Relaxed crystal structures

CaH (P4/nmm), relaxed in r2SCAN+rVV10:
{"group": "P4/nmm", "origin": 2, "cell": {"a": 3.817, "c": 5.709}, "sites": [["Ca", "2c", 0.25, 0.25, 0.2207], ["H", "2a", 0.75, 0.25, 0]]}

CaSiH (R-3m), relaxed in r2SCAN+rVV10:
{"group": "R-3m", "cell": {"a": 3.821, "c": 25.095}, "sites": [["Ca", "6c", 0, 0, 0.2286], ["Si", "6c", 0, 0, 0.3526], ["H", "6c", 0, 0, 0.1351]]}

Ca2H2Br (P-3m1), relaxed in r2SCAN+rVV10:
{"group": "P-3m1", "cell": {"a": 3.899, "c": 6.918}, "sites": [["Ca", "2d", "1/3", "2/3", 0.1945], ["H", "2d", "1/3", "2/3", 0.8665], ["Br", "1b", 0, 0, 0.5]]}

Ca2H3 (P-3m1), relaxed in r2SCAN+rVV10:
{"group": "P-3m1", "cell": {"a": 3.772, "c": 5.751}, "sites": [["Ca", "2d", "1/3", "2/3", 0.2405], ["H", "2d", "1/3", "2/3", 0.8371], ["H", "1b", 0, 0, 0.5]]}

Ca2H2Br (P-3m1), relaxed in LDA:
{"group": "P-3m1", "cell": {"a": 3.812, "c": 6.759}, "sites": [["Ca", "2d", "1/3", "2/3", 0.1985], ["H", "2d", "1/3", "2/3", 0.8696], ["Br", "1b", 0, 0, 0.5]]}

Ca2AlSiH2 (R3m), relaxed in r2SCAN+rVV10:
{"group": "R3m", "cell": {"a": 4.058, "c": 23.328}, "sites": [["Ca", "3a", 0, 0, 0.1054], ["Ca", "3a", 0, 0, 0.9011], ["Al", "3a", 0, 0, 0.3432], ["Si", "3a", 0, 0, 0.6583], ["H", "3a", 0, 0, 0.2035], ["H", "3a", 0, 0, 0.8035]]}

CaAlH (P4/nmm), relaxed in r2SCAN:
{"group": "P4/nmm", "origin": 2, "cell": {"a": 3.86, "c": 7.888}, "sites": [["Ca", "2c", 0.25, 0.25, 0.16], ["Al", "2b", 0.75, 0.25, 0.5], ["H", "2a", 0.75, 0.25, 0]]}

Ca2GaH2 (I4/mmm), relaxed in r2SCAN+rVV10:
{"group": "I4/mmm", "cell": {"a": 3.683, "c": 13.108}, "sites": [["Ca", "4e", 0, 0, 0.3487], ["Ga", "2a", 0, 0, 0], ["H", "4d", 0, 0.5, 0.25]]}

Ca2ZnH2 (I4/mmm), relaxed in r2SCAN+rVV10:
{"group": "I4/mmm", "cell": {"a": 3.777, "c": 12.433}, "sites": [["Ca", "4e", 0, 0, 0.3514], ["Zn", "2a", 0, 0, 0], ["H", "4d", 0, 0.5, 0.25]]}

Ca2GeH2 (I4/mmm), relaxed in r2SCAN+rVV10:
{"group": "I4/mmm", "cell": {"a": 3.537, "c": 13.665}, "sites": [["Ca", "4e", 0, 0, 0.3482], ["Ge", "2a", 0, 0, 0], ["H", "4d", 0, 0.5, 0.25]]}

Ca2CuH3 (Immm), relaxed in r2SCAN:
{"group": "Immm", "cell": {"a": 3.691, "b": 3.723, "c": 12.225}, "sites": [["Ca", "4i", 0, 0, 0.3563], ["Cu", "2a", 0, 0, 0], ["H", "2b", 0.5, 0, 0], ["H", "4j", 0.5, 0, 0.2477]]}
